Relaxed point defects in MgSnAu2O4 (Pnnm)

Each is one defect in a periodic cell, named by the atoms that it adds and removes. Nearby atoms may have rearranged, and its site needn't be the most stable one. Unless it was free, the lattice is the bulk crystal's, which may come from another functional.

One interstitial Au atom (Au25Mg12O48Sn12, charge +1), loosely relaxed in r2SCAN:
97
Lattice="0 -10.9374 0 0 -5.4687 9.5428 -12.3172 0 0" pbc="T T T"
Sn -6.144 -10.906 0.025
O -11.27 -9.095 -0.001
O -7.152 -9.114 0.035
Au -9.196 -9.047 0.048
O -5.19 -7.276 0.022
Au -3.138 -7.298 0.006
Sn -6.153 -5.487 0.011
O -1.069 -1.881 0.002
O -5.196 -1.778 0.009
Au -3.146 -1.827 0.002
Mg -0.069 -0.016 0.006
O -7.228 -11.821 1.587
O -5.114 -10.044 1.611
Au -3.03 -10.025 1.597
O -0.979 -10.016 1.59
Mg -6.162 -8.205 1.613
Sn -0.011 -8.225 1.587
O -11.331 -6.44 1.583
Au -9.294 -6.418 1.587
O -7.228 -6.366 1.602
O -5.115 -4.598 1.599
Au -3.03 -4.573 1.584
O -0.979 -4.565 1.574
Sn -0.007 -2.774 1.574
Mg -6.168 -2.742 1.584
O -11.348 -0.975 1.571
Au -9.304 -0.931 1.574
Au -9.204 -3.81 3.109
Au -3.145 -1.856 3.145
O -1.07 -1.904 3.149
Sn -6.161 -10.963 3.181
Mg -0.013 -10.979 3.159
O -7.149 -9.164 3.201
O -11.267 -9.103 3.179
Au -9.189 -9.128 3.184
O -5.194 -7.273 3.194
Au -3.145 -7.298 3.178
O -1.064 -7.34 3.167
Sn -6.156 -5.481 3.188
Mg -0.023 -5.507 3.164
O -11.279 -3.69 3.156
O -7.16 -3.708 3.161
O -5.188 -1.822 3.151
Au -9.264 -12.344 4.473
O -11.344 -11.998 4.682
O -7.19 -11.912 4.732
Au -3.032 -10.07 4.74
O -0.988 -10.047 4.723
Au -9.316 -6.398 4.73
O -5.102 -10.101 4.754
Mg -6.111 -8.218 4.78
Sn -0.051 -8.225 4.767
O -11.354 -6.435 4.76
O -7.233 -6.348 4.775
O -5.128 -4.585 4.776
Au -3.049 -4.572 4.765
O -0.999 -4.581 4.759
Mg -6.131 -2.754 4.758
Sn -0.05 -2.797 4.751
Au -9.549 -10.223 5.808
O -1.056 -12.809 6.348
O -5.192 -12.759 6.374
Au -3.142 -12.768 6.358
Sn -6.161 -10.98 6.358
Mg -0.082 -10.956 6.352
O -6.987 -9.158 6.352
O -11.406 -9.082 6.358
Au -3.152 -7.252 6.374
O -1.083 -7.304 6.36
O -5.2 -7.213 6.386
Mg -0.033 -5.488 6.361
Sn -6.184 -5.441 6.377
O -11.281 -3.65 6.354
Au -9.207 -3.677 6.359
O -7.165 -3.657 6.357
Au -8.768 -8.092 6.908
Sn -0.014 -13.691 7.944
O -11.339 -11.905 7.948
Sn -0.027 -8.21 7.95
O -5.122 -15.487 7.964
Au -3.048 -15.462 7.954
O -1.003 -15.463 7.951
Mg -6.165 -13.67 7.969
Au -9.295 -11.905 8.005
O -7.23 -11.841 7.972
O -5.095 -10.108 7.974
Au -3.028 -10.058 7.969
O -0.994 -10.02 7.978
Mg -6.047 -8.226 7.971
O -11.403 -6.371 7.983
O -7.243 -6.223 8.011
Au -9.383 -6.001 8.184
O -1.052 -12.805 9.54
Mg -0.016 -10.958 9.534
Au -9.184 -9.153 9.541
O -7.136 -9.162 9.541
O -11.257 -9.108 9.526

One interstitial Sn atom (Au24Mg12O48Sn13, charge +2), loosely relaxed in r2SCAN:
97
Lattice="0 -10.9374 0 0 -5.4687 9.5428 -12.3172 0 0" pbc="T T T"
O -7.157 -9.124 0.001
Au -3.125 -7.269 0.041
O -1.027 -7.307 0.019
O -5.174 -7.249 0.047
Sn -6.121 -5.445 0.007
O -7.142 -3.662 0.002
Au -9.287 -0.928 1.231
O -7.211 -11.8 1.518
O -11.323 -0.953 1.523
O -5.104 -10.018 1.583
Au -3.014 -10.001 1.581
O -0.955 -9.999 1.586
Sn -12.312 -8.21 1.602
Mg -6.147 -8.175 1.609
O -11.321 -6.415 1.647
O -5.103 -4.55 1.597
Au -3.015 -4.532 1.593
O -0.957 -4.533 1.589
Sn -12.314 -2.744 1.574
Mg -6.146 -2.708 1.571
O -7.214 -6.323 1.656
Au -9.286 -6.367 1.924
O -5.172 -12.715 3.132
Au -3.124 -12.732 3.137
Sn -6.122 -10.915 3.173
Mg -0.001 -10.938 3.175
O -11.24 -9.095 3.194
Au -9.175 -9.091 3.184
O -7.145 -9.127 3.176
Au -3.132 -7.264 3.185
O -1.043 -7.322 3.182
O -5.181 -7.231 3.205
Mg -0.025 -5.475 3.186
Sn -6.135 -5.433 3.194
Au -9.192 -3.654 3.197
O -7.153 -3.65 3.182
O -11.264 -3.607 3.196
O -1.028 -1.836 3.156
Au -9.149 -11.825 3.814
Au -3.048 -9.966 4.727
O -1.008 -9.972 4.72
Mg -6.146 -13.632 4.764
O -7.114 -11.79 4.776
O -5.103 -9.987 4.765
Mg -6.154 -8.17 4.777
Sn -0.009 -8.199 4.769
O -11.323 -6.417 4.787
Au -9.288 -6.39 4.823
O -7.229 -6.327 4.781
Au -3.044 -4.557 4.764
O -0.992 -4.567 4.764
O -5.122 -4.542 4.78
Sn -0.083 -2.764 4.762
O -11.432 -11.9 4.921
Sn -9.781 -11.862 6.34
O -11.295 -14.558 6.359
O -1.144 -12.86 6.363
Au -3.19 -12.795 6.365
O -5.197 -12.726 6.364
Sn -6.112 -10.898 6.363
Mg -0.37 -10.938 6.356
O -11.291 -9.113 6.359
Au -9.203 -9.11 6.364
O -7.158 -9.118 6.361
Au -3.142 -7.265 6.358
O -1.052 -7.326 6.36
O -5.194 -7.225 6.362
Mg -0.028 -5.485 6.359
Sn -6.16 -5.438 6.362
Au -9.215 -3.677 6.357
O -7.173 -3.658 6.361
O -11.416 -11.906 7.81
O -5.121 -15.478 7.943
Mg -6.158 -8.172 7.947
Sn -0.004 -8.201 7.949
O -11.324 -6.411 7.932
Au -9.289 -6.37 7.889
O -7.231 -6.32 7.941
Au -3.042 -15.493 7.956
Sn -0.077 -13.703 7.957
Mg -6.147 -13.633 7.96
O -7.119 -11.79 7.956
O -5.101 -9.99 7.955
Au -3.046 -9.971 7.98
O -1.005 -9.976 7.992
O -0.99 -4.567 7.956
Au -9.165 -11.901 8.87
Sn -6.13 -16.374 9.527
O -11.259 -14.551 9.528
Au -9.192 -14.618 9.532
Mg -0.005 -10.937 9.541
O -11.245 -9.101 9.525
Au -9.175 -9.119 9.528
Au -3.131 -7.274 9.525
O -1.044 -7.326 9.532
O -5.179 -7.234 9.516
Mg -0.03 -5.478 9.533

One interstitial Sn atom (Au24Mg12O48Sn13, charge +1, atomic moments summing to 0.8 μB), loosely relaxed in r2SCAN:
97
Lattice="0 -10.9374 0 0 -5.4687 9.5428 -12.3172 0 0" pbc="T T T"
O -7.14 -9.125 0.002
Au -3.125 -7.267 0.044
O -1.033 -7.307 0.023
O -7.132 -3.655 0
O -5.17 -7.249 0.052
Au -9.288 -0.939 1.22
O -11.333 -0.957 1.513
O -7.205 -0.869 1.511
O -5.103 -10.025 1.595
Au -3.015 -10.005 1.589
O -0.958 -10.001 1.593
Sn -12.309 -8.209 1.601
Mg -6.144 -8.177 1.609
O -5.102 -4.553 1.588
Au -3.016 -4.533 1.586
O -0.96 -4.536 1.582
Sn -12.314 -2.745 1.574
Mg -6.146 -2.71 1.569
O -11.331 -6.411 1.656
O -7.207 -6.322 1.659
Au -9.287 -6.355 1.926
O -5.174 -12.716 3.13
Au -3.128 -12.732 3.136
Mg -12.302 -10.944 3.182
Sn -6.151 -10.921 3.181
O -11.253 -9.089 3.193
Au -9.174 -9.07 3.181
O -7.134 -9.116 3.175
Au -3.13 -7.26 3.188
O -1.046 -7.318 3.186
O -5.175 -7.23 3.204
Mg -0.027 -5.472 3.185
Sn -6.133 -5.432 3.192
O -7.144 -3.653 3.183
O -11.275 -3.613 3.196
Au -9.192 -3.648 3.206
O -1.036 -1.837 3.154
Au -9.187 -11.8 3.808
Au -3.047 -9.961 4.725
O -1.011 -9.968 4.721
Mg -6.148 -13.633 4.764
O -7.082 -11.791 4.8
O -5.094 -9.982 4.759
Mg -6.152 -8.171 4.775
Sn -0.004 -8.199 4.77
O -11.326 -6.414 4.787
Au -9.286 -6.38 4.824
O -7.221 -6.328 4.781
Au -3.044 -4.559 4.766
O -0.994 -4.57 4.766
O -5.119 -4.545 4.782
Sn -0.08 -2.763 4.764
O -11.475 -11.901 4.943
Sn -9.763 -11.863 6.337
O -11.3 -14.569 6.36
O -1.161 -12.88 6.364
Au -3.19 -12.811 6.364
O -5.183 -12.744 6.362
Sn -6.094 -10.902 6.363
Mg -0.382 -10.946 6.357
O -11.29 -9.108 6.355
Au -9.196 -9.101 6.355
O -7.146 -9.116 6.36
Au -3.141 -7.262 6.359
O -1.054 -7.325 6.359
O -5.191 -7.224 6.362
Mg -0.027 -5.485 6.36
Sn -6.164 -5.439 6.361
Au -9.218 -3.685 6.368
O -7.171 -3.661 6.364
O -11.463 -11.902 7.785
O -5.118 -15.483 7.942
O -7.081 -11.79 7.938
Sn -12.315 -8.201 7.945
Mg -6.157 -8.174 7.947
O -11.327 -6.409 7.929
Au -9.288 -6.374 7.889
O -7.224 -6.322 7.94
Au -3.041 -15.494 7.957
Sn -0.073 -13.701 7.957
Mg -6.144 -13.633 7.961
O -5.09 -9.983 7.957
Au -3.043 -9.964 7.982
O -1.007 -9.971 7.993
O -0.992 -4.568 7.958
Au -9.184 -11.892 8.883
Sn -6.128 -16.374 9.532
O -11.269 -14.556 9.53
Au -9.187 -14.619 9.538
Mg -12.304 -10.943 9.533
Sn -6.137 -10.918 9.541
O -11.25 -9.097 9.523
Au -9.173 -9.114 9.524
Au -3.129 -7.272 9.52
O -1.047 -7.326 9.525
O -5.174 -7.235 9.512
Mg -0.032 -5.478 9.533

O in place of one Mg atom (Au24Mg11O49Sn12, charge -2), loosely relaxed in r2SCAN:
96
Lattice="0 -10.9374 0 0 -5.4687 9.5428 -12.3172 0 0" pbc="T T T"
O -5.15 -7.275 0.018
O -1.02 -7.253 0.023
Sn -6.123 -5.486 0.025
Mg -12.295 -5.432 0.029
Au -9.165 -3.657 0.02
O -7.105 -3.702 0.024
O -11.235 -3.598 0.009
O -5.187 -1.803 0.025
Au -3.131 -1.841 0.013
Sn -6.189 -0.034 0.046
O -7.085 -9.15 0.06
Au -9.098 -9.038 0.096
O -11.072 -8.777 0.109
O -7.201 -11.854 1.632
O -5.104 -10.09 1.613
Au -3.026 -10.003 1.639
Sn -12.312 -8.217 1.603
Mg -6.112 -8.222 1.619
O -11.335 -6.376 1.625
Au -9.29 -6.368 1.617
O -7.185 -6.37 1.608
O -5.084 -4.598 1.615
Au -2.99 -4.546 1.596
O -0.949 -4.494 1.598
Mg -6.144 -2.756 1.614
Sn -12.309 -2.666 1.576
Au -9.279 -0.951 1.654
O -11.267 -11.926 1.788
O -1.047 -9.886 1.848
O -5.182 -12.755 3.211
Au -3.129 -12.763 3.209
Sn -6.145 -10.959 3.209
Mg -12.304 -10.935 3.182
O -7.103 -9.163 3.211
O -11.228 -9.092 3.214
Au -9.161 -9.139 3.215
O -5.168 -7.275 3.206
Au -3.107 -7.286 3.194
O -1.037 -7.288 3.21
Mg -12.3 -5.455 3.154
Sn -6.146 -5.486 3.197
Au -9.186 -3.665 3.197
O -7.123 -3.698 3.195
O -11.257 -3.616 3.198
O -1.065 -1.843 3.214
O -11.324 -6.435 4.709
Au -9.289 -6.417 4.746
Au -3.014 -4.569 4.712
O -0.964 -4.532 4.681
O -11.34 -11.894 4.821
Au -9.292 -11.877 4.804
O -7.195 -11.84 4.8
O -5.093 -10.072 4.796
Au -3.005 -10.052 4.796
O -0.966 -10.031 4.811
Sn -12.306 -8.235 4.768
Mg -6.146 -8.225 4.795
O -7.208 -6.384 4.776
O -5.119 -4.61 4.795
Mg -6.151 -2.756 4.793
Sn -0.008 -2.743 4.785
O -11.256 -9.128 6.35
O -1.065 -7.388 6.318
Au -3.139 -7.349 6.332
Mg -12.225 -5.527 6.286
O -11.268 -14.577 6.366
O -5.169 -12.751 6.386
Au -3.094 -12.778 6.414
O -1.009 -12.82 6.43
Sn -6.134 -10.957 6.385
Mg -12.312 -10.938 6.383
Au -9.184 -9.154 6.361
O -7.118 -9.174 6.386
O -5.203 -7.274 6.381
Sn -6.207 -5.496 6.377
Au -9.198 -3.673 6.365
O -7.149 -3.684 6.361
O -1.387 -4.727 7.291
O -11.248 -6.523 7.698
Au -3.275 -4.661 7.743
Au -9.275 -6.451 7.918
Mg -6.176 -13.679 7.98
Sn -12.17 -13.638 8.027
O -11.295 -11.807 7.954
Au -9.256 -11.819 7.961
O -7.176 -11.838 7.98
O -5.085 -10.064 7.972
Au -2.992 -10.023 7.967
O -0.95 -9.998 7.957
Mg -6.148 -8.222 7.976
Sn 0.001 -8.169 7.966
O -7.212 -6.394 7.99
O -5.255 -4.579 7.991
O -0.622 -15.412 8.53
Au -3.086 -12.762 9.539
O -1.104 -7.467 9.537

O in place of one Au atom (Au23Mg12O49Sn12, charge -1), loosely relaxed in r2SCAN:
96
Lattice="0 -10.9374 0 0 -5.4687 9.5428 -12.3172 0 0" pbc="T T T"
O -8.586 -9.103 0.021
O -7.093 -9.128 0
Sn -6.172 -5.48 -0.001
Au -9.191 -3.655 0.001
O -7.134 -3.683 -0.001
O -5.19 -1.804 0
Au -3.134 -1.813 0.001
Sn -6.173 -0.019 -0.001
Au -9.298 -11.83 1.578
O -7.218 -11.83 1.592
O -5.117 -10.053 1.587
Au -3.037 -10.026 1.604
O -1.001 -10.01 1.623
Sn -12.293 -8.222 1.556
Mg -6.179 -8.198 1.606
O -11.356 -6.401 1.589
Au -9.307 -6.409 1.572
O -7.216 -6.354 1.593
O -5.112 -4.589 1.587
Au -3.031 -4.542 1.592
O -0.984 -4.512 1.587
Mg -6.17 -2.742 1.592
Sn -0.001 -2.724 1.59
O -11.345 -0.936 1.594
Au -3.139 -12.754 3.185
O -5.191 -12.729 3.179
Sn -6.171 -10.937 3.177
Mg -0.008 -10.936 3.184
O -11.271 -9.096 3.182
Au -9.192 -9.132 3.153
O -7.136 -9.149 3.182
O -5.188 -7.262 3.183
Au -3.132 -7.289 3.173
O -1.053 -7.331 3.162
Sn -6.167 -5.471 3.179
Mg -0.002 -5.475 3.167
O -7.13 -3.677 3.18
O -11.276 -3.614 3.181
Au -9.189 -3.647 3.178
O -1.059 -1.851 3.187
Sn -0.003 -13.675 4.782
O -11.355 -11.879 4.773
Au -9.301 -11.857 4.774
O -7.212 -11.825 4.771
O -5.112 -10.056 4.77
Au -3.03 -10.021 4.776
O -0.982 -10 4.782
Mg -6.17 -8.206 4.772
Sn -0.004 -8.208 4.756
O -11.356 -6.412 4.767
Au -9.302 -6.39 4.767
O -7.213 -6.356 4.771
O -5.113 -4.588 4.77
Au -3.029 -4.553 4.767
O -0.981 -4.53 4.757
Mg -6.166 -2.737 4.769
O -11.268 -14.562 6.356
Au -9.19 -14.587 6.389
Au -3.13 -12.757 6.371
O -1.05 -12.798 6.377
O -5.185 -12.73 6.359
Sn -6.165 -10.941 6.362
Mg -0.001 -10.944 6.372
O -11.278 -9.087 6.359
Au -9.191 -9.135 6.364
O -7.132 -9.15 6.361
O -5.193 -7.261 6.362
Au -3.141 -7.284 6.358
O -1.06 -7.323 6.351
Sn -6.174 -5.469 6.364
Mg -0.006 -5.468 6.355
O -7.135 -3.675 6.359
Mg -6.176 -13.667 7.935
O -7.215 -11.826 7.948
Mg -6.17 -8.211 7.949
Sn -0.002 -8.194 7.949
O -11.349 -6.407 7.946
Au -3.037 -4.557 7.936
O -1 -4.541 7.913
Sn -12.291 -13.691 7.984
O -11.349 -11.872 7.951
Au -9.301 -11.884 7.971
O -5.112 -10.058 7.954
Au -3.03 -10.012 7.952
O -0.983 -9.983 7.953
Au -9.3 -6.37 7.97
O -7.216 -6.364 7.951
O -5.119 -4.584 7.953
Mg -12.293 -16.371 9.541
O -11.335 -14.556 9.542
O -1.083 -12.752 9.539
O -5.195 -12.739 9.542
Au -3.146 -12.74 9.541
Mg -0.009 -10.939 9.542
O -11.276 -9.083 9.542
O -1.054 -7.306 9.541

O in place of one Sn atom (Au24Mg12O49Sn11, charge -2, atomic moments summing to 1.9 μB), loosely relaxed in r2SCAN:
96
Lattice="0 -10.9374 0 0 -5.4687 9.5428 -12.3172 0 0" pbc="T T T"
O -5.187 -7.252 0.003
Mg -0.007 -5.526 0.058
O -1.182 -10.498 1.418
Au -3.143 -10.237 1.48
Au -9.291 -11.847 1.595
O -7.21 -11.827 1.593
O -5.172 -10.029 1.578
Mg -6.166 -8.178 1.582
O -7.197 -6.334 1.584
Au -9.295 -6.206 1.574
O -11.225 -6.097 1.594
O -5.112 -4.557 1.582
Au -3.031 -4.515 1.584
O -1.007 -4.466 1.592
Mg -6.157 -2.723 1.585
Sn 0 -2.706 1.591
O -11.322 -0.917 1.586
O -0.767 -9.244 2.006
Mg -12.302 -5.499 3.137
O -1.04 -12.763 3.2
O -5.177 -12.708 3.177
Au -3.111 -12.737 3.201
Sn -6.168 -10.925 3.183
Mg -12.249 -10.844 3.19
O -7.092 -9.117 3.178
O -5.178 -7.243 3.165
Au -3.121 -7.222 3.247
Sn -6.148 -5.457 3.174
O -7.122 -3.663 3.18
O -11.258 -3.554 3.194
Au -9.187 -3.627 3.188
Au -9.134 -9.113 3.279
O -1.142 -7.096 3.402
O -11.09 -9.235 3.455
Sn -0.003 -8.18 4.635
Mg -6.149 -13.661 4.771
Sn -12.309 -13.649 4.808
O -11.325 -11.87 4.791
Au -9.289 -11.854 4.786
O -7.197 -11.816 4.775
O -5.099 -10.046 4.769
Au -3.011 -10.017 4.769
O -0.99 -10 4.813
Mg -6.132 -8.186 4.762
O -11.3 -6.377 4.786
Au -9.281 -6.368 4.762
O -7.192 -6.34 4.767
O -5.099 -4.562 4.763
Au -3.006 -4.505 4.764
O -0.968 -4.488 4.767
Mg -12.312 -5.453 6.338
Au -9.195 -14.581 6.36
O -11.264 -14.531 6.371
O -1.037 -12.773 6.373
O -5.17 -12.716 6.361
Au -3.101 -12.733 6.364
Mg -12.307 -10.926 6.377
Sn -6.145 -10.927 6.362
O -11.26 -9.08 6.364
Au -9.197 -9.128 6.358
O -7.127 -9.139 6.353
Au -3.104 -7.269 6.351
O -1.037 -7.315 6.353
O -5.172 -7.249 6.357
Sn -6.143 -5.454 6.351
O -7.124 -3.666 6.356
Au -3.016 -15.479 7.939
O -0.989 -15.473 7.921
O -11.305 -11.847 7.948
O -7.197 -11.81 7.947
Sn -12.313 -8.205 7.913
Mg -6.153 -8.194 7.943
O -11.316 -6.429 7.905
Au -9.282 -6.413 7.913
O -7.2 -6.356 7.933
O -5.11 -4.577 7.95
Mg -6.15 -13.661 7.952
Au -9.286 -11.842 7.965
O -5.102 -10.034 7.951
Au -3.009 -9.992 7.95
O -0.973 -9.982 7.958
Sn -12.314 -13.655 8.09
O -1.148 -12.615 9.349
O -11.168 -14.699 9.353
Sn -6.192 -16.396 9.529
Au -9.185 -14.615 9.47
O -7.131 -14.595 9.533
Au -3.127 -12.705 9.477
Sn -6.149 -10.93 9.539
Au -9.194 -9.103 9.52
O -7.132 -9.137 9.529
O -11.258 -9.03 9.532
Au -3.123 -7.311 9.495
O -1.042 -7.326 9.511
O -5.192 -7.244 9.535
Mg -12.192 -5.441 9.464

O in place of one Sn atom (Au24Mg12O49Sn11, charge -4), loosely relaxed in r2SCAN:
96
Lattice="0 -10.9374 0 0 -5.4687 9.5428 -12.3172 0 0" pbc="T T T"
O -5.176 -7.241 0.005
Sn -6.15 -5.459 0.004
Mg -12.233 -10.801 0.055
Mg -12.293 -5.531 0.051
O -7.226 -11.823 1.59
O -1.368 -10.784 1.62
Au -3.238 -10.251 1.609
O -5.24 -9.999 1.589
O -0.499 -9.566 1.572
Mg -6.169 -8.166 1.591
Au -9.286 -6.286 1.587
O -7.179 -6.347 1.589
O -11.221 -6.105 1.584
O -5.116 -4.551 1.59
Au -3.031 -4.529 1.584
O -1.007 -4.509 1.584
Mg -6.17 -2.72 1.59
Sn -0.02 -2.736 1.591
O -11.329 -0.972 1.594
Au -9.305 -0.936 1.596
Mg -12.23 -10.794 3.123
Mg -12.292 -5.537 3.122
O -5.218 -12.71 3.185
Sn -6.198 -10.922 3.192
O -7.09 -9.101 3.199
O -5.177 -7.243 3.176
Au -3.113 -7.244 3.238
Sn -6.151 -5.461 3.175
O -7.125 -3.672 3.185
O -11.266 -3.587 3.193
Au -9.197 -3.649 3.184
Au -3.141 -1.874 3.23
O -1.072 -1.941 3.214
Au -9.123 -9.106 3.32
O -1.133 -7.136 3.386
O -11.072 -9.221 3.513
Sn -12.309 -8.17 4.65
Mg -6.164 -13.659 4.772
Sn -0.001 -13.673 4.793
O -11.355 -11.878 4.756
Au -9.316 -11.865 4.785
O -7.214 -11.814 4.789
O -5.112 -10.052 4.776
Au -3.013 -10.018 4.757
O -0.988 -9.989 4.761
Mg -6.13 -8.185 4.774
O -11.305 -6.362 4.814
Au -9.282 -6.358 4.788
O -7.186 -6.341 4.775
O -5.107 -4.563 4.767
Au -3.006 -4.54 4.781
O -0.972 -4.525 4.79
O -11.273 -14.534 6.348
Mg -12.314 -10.917 6.344
Au -9.199 -3.639 6.344
O -1.042 -12.778 6.357
O -5.18 -12.715 6.357
Au -3.107 -12.738 6.361
Sn -6.151 -10.921 6.368
O -11.273 -9.063 6.38
Au -9.2 -9.104 6.384
O -7.118 -9.128 6.365
Au -3.103 -7.264 6.363
O -1.037 -7.304 6.362
O -5.177 -7.245 6.369
Sn -6.149 -5.452 6.357
Mg -12.313 -5.448 6.378
O -7.119 -3.662 6.358
O -11.31 -11.828 7.907
Au -9.285 -11.822 7.935
O -7.186 -11.808 7.95
Au -3.008 -9.995 7.934
O -0.975 -9.983 7.928
Sn -0.001 -8.196 7.93
Au -9.312 -6.386 7.947
O -7.212 -6.344 7.936
O -5.111 -4.579 7.948
Au -3.014 -15.478 7.968
O -0.991 -15.457 7.961
Mg -6.13 -13.653 7.951
O -5.106 -10.031 7.954
Mg -6.161 -8.19 7.951
O -11.351 -6.401 7.97
Sn -12.313 -13.637 8.076
O -11.073 -14.686 9.214
O -1.136 -12.596 9.333
Au -9.124 -14.572 9.411
Sn -6.197 -16.389 9.532
O -7.09 -14.568 9.526
Au -3.113 -12.707 9.48
Au -9.196 -9.104 9.531
O -7.122 -9.136 9.537
O -11.268 -9.046 9.529
O -1.069 -7.39 9.511
Au -3.139 -7.324 9.503
O -5.215 -7.238 9.54

O in place of one Sn atom (Au24Mg12O49Sn11, charge -1, atomic moments summing to 0.9 μB), loosely relaxed in r2SCAN:
96
Lattice="0 -10.9374 0 0 -5.4687 9.5428 -12.3172 0 0" pbc="T T T"
O -5.179 -7.249 0.004
Mg -0.01 -5.522 0.057
O -1.177 -10.514 1.42
Au -3.125 -10.303 1.449
Au -9.29 -11.848 1.604
O -7.211 -11.822 1.593
O -5.151 -10.035 1.574
Mg -6.159 -8.178 1.584
O -7.199 -6.338 1.584
Au -9.294 -6.207 1.574
O -11.219 -6.079 1.594
O -5.11 -4.556 1.582
Au -3.032 -4.502 1.587
O -1.01 -4.464 1.592
Mg -6.158 -2.723 1.584
Sn 0 -2.703 1.59
O -11.32 -0.911 1.586
O -0.803 -9.261 2.025
Mg -12.303 -5.492 3.14
O -1.043 -12.763 3.203
O -5.171 -12.707 3.178
Au -3.11 -12.718 3.208
Sn -6.165 -10.924 3.183
Mg -12.25 -10.849 3.197
O -7.095 -9.119 3.179
O -5.17 -7.24 3.167
Au -3.113 -7.207 3.246
Sn -6.15 -5.456 3.174
O -7.127 -3.661 3.177
Au -9.188 -3.631 3.183
O -11.253 -3.546 3.192
Au -9.14 -9.124 3.302
O -11.099 -9.227 3.432
O -1.14 -7.093 3.394
Sn -0.011 -8.182 4.632
Mg -6.151 -13.66 4.773
Sn -12.305 -13.648 4.808
O -11.322 -11.868 4.795
Au -9.288 -11.852 4.782
O -7.198 -11.815 4.774
O -5.095 -10.043 4.77
Au -3.013 -10.016 4.761
O -0.996 -10.002 4.816
Mg -6.129 -8.184 4.762
O -11.301 -6.382 4.782
Au -9.283 -6.375 4.76
O -7.195 -6.34 4.766
O -5.1 -4.558 4.762
Au -3.007 -4.497 4.761
O -0.971 -4.485 4.767
Au -3.105 -7.274 6.345
Mg -12.313 -5.453 6.337
O -11.262 -14.531 6.372
O -1.041 -12.772 6.375
O -5.163 -12.712 6.364
Au -3.1 -12.73 6.371
Mg -12.308 -10.926 6.38
Sn -6.148 -10.925 6.362
O -11.261 -9.081 6.356
Au -9.2 -9.129 6.352
O -7.133 -9.138 6.351
O -1.041 -7.315 6.351
O -5.17 -7.248 6.357
Sn -6.144 -5.452 6.351
O -7.126 -3.665 6.358
Au -9.195 -3.646 6.362
Au -3.015 -15.481 7.947
O -0.99 -15.472 7.925
O -7.2 -11.81 7.948
Sn -12.313 -8.206 7.909
Mg -6.156 -8.193 7.941
O -11.314 -6.429 7.902
Au -9.282 -6.411 7.912
O -7.202 -6.354 7.934
Mg -6.15 -13.66 7.953
O -11.304 -11.847 7.953
Au -9.287 -11.844 7.968
O -5.101 -10.034 7.952
Au -3.01 -10.001 7.959
O -0.977 -9.983 7.959
O -5.107 -4.577 7.951
Sn -12.313 -13.655 8.089
O -11.162 -14.695 9.353
O -1.15 -12.619 9.354
Au -9.184 -14.623 9.465
O -7.131 -14.596 9.537
Au -3.124 -12.708 9.488
Sn -6.152 -10.928 9.54
Au -9.197 -9.099 9.52
O -7.137 -9.135 9.53
O -11.257 -9.023 9.531
Au -3.124 -7.313 9.481
O -1.048 -7.329 9.506
O -5.188 -7.246 9.533
Sn -6.192 -5.459 9.528
Mg -12.183 -5.44 9.46

O in place of one Sn atom (Au24Mg12O49Sn11, charge -3, atomic moments summing to 0.9 μB), loosely relaxed in r2SCAN:
96
Lattice="0 -10.9374 0 0 -5.4687 9.5428 -12.3172 0 0" pbc="T T T"
Mg -12.193 -10.872 0.005
O -5.187 -7.241 0.007
Sn -6.155 -5.454 0.002
O -5.199 -1.764 0
Mg -12.308 -5.538 0.055
O -7.217 -11.821 1.591
O -1.312 -10.619 1.617
Au -3.217 -10.154 1.602
O -5.225 -9.996 1.59
O -0.413 -9.497 1.571
Mg -6.182 -8.164 1.591
Au -9.297 -6.271 1.588
O -7.191 -6.336 1.59
O -11.231 -6.118 1.589
O -5.12 -4.549 1.59
Au -3.039 -4.52 1.586
O -1.014 -4.503 1.588
Mg -6.162 -2.717 1.591
Sn -0.007 -2.746 1.591
O -11.322 -0.969 1.592
Au -9.292 -0.934 1.595
Mg -12.308 -5.543 3.126
O -5.2 -12.702 3.183
Mg -12.19 -10.864 3.17
Sn -6.192 -10.921 3.192
O -7.108 -9.109 3.198
O -5.188 -7.242 3.174
Au -3.125 -7.246 3.236
Sn -6.156 -5.456 3.178
O -7.127 -3.662 3.186
O -11.268 -3.591 3.197
Au -9.196 -3.648 3.191
O -1.048 -1.886 3.202
Au -3.125 -1.84 3.212
Au -9.144 -9.121 3.314
O -1.14 -7.162 3.372
O -11.1 -9.228 3.48
Sn -0.006 -8.178 4.657
Mg -6.156 -13.658 4.773
Sn -0.003 -13.678 4.796
O -11.333 -11.892 4.782
Au -9.3 -11.87 4.796
O -7.21 -11.815 4.787
O -5.115 -10.046 4.777
Au -3.016 -10.023 4.762
O -0.986 -10.007 4.752
Mg -6.137 -8.182 4.771
O -11.314 -6.377 4.807
Au -9.29 -6.366 4.78
O -7.197 -6.337 4.774
O -5.108 -4.561 4.768
Au -3.013 -4.537 4.774
O -0.977 -4.525 4.779
O -11.276 -14.542 6.357
O -1.046 -12.784 6.354
O -5.183 -12.713 6.36
Au -3.113 -12.74 6.359
Sn -6.153 -10.92 6.371
Mg -0.004 -10.928 6.354
O -11.277 -9.08 6.371
Au -9.208 -9.119 6.376
O -7.132 -9.132 6.363
Au -3.111 -7.271 6.364
O -1.044 -7.316 6.366
O -5.181 -7.246 6.365
Sn -6.152 -5.451 6.353
Mg -0.001 -5.459 6.368
O -7.127 -3.661 6.359
Au -9.203 -3.641 6.351
O -11.312 -11.845 7.921
Au -3.014 -9.997 7.941
O -0.979 -9.988 7.941
Sn -0.003 -8.206 7.929
O -11.333 -6.423 7.944
Au -9.297 -6.402 7.935
O -7.206 -6.347 7.938
O -5.112 -4.577 7.947
Au -3.015 -15.487 7.959
O -0.988 -15.476 7.97
Mg -6.136 -13.652 7.952
Au -9.292 -11.836 7.952
O -7.2 -11.806 7.952
O -5.109 -10.028 7.953
Mg -6.157 -8.188 7.951
Sn -0.009 -13.646 8.069
O -11.101 -14.7 9.242
O -1.143 -12.618 9.341
Au -9.144 -14.588 9.418
Sn -6.191 -16.389 9.531
O -7.107 -14.578 9.525
Au -3.124 -12.712 9.481
O -11.269 -9.056 9.526
Au -9.196 -9.111 9.527
O -7.127 -9.13 9.535
Au -3.125 -7.299 9.511
O -1.048 -7.344 9.524
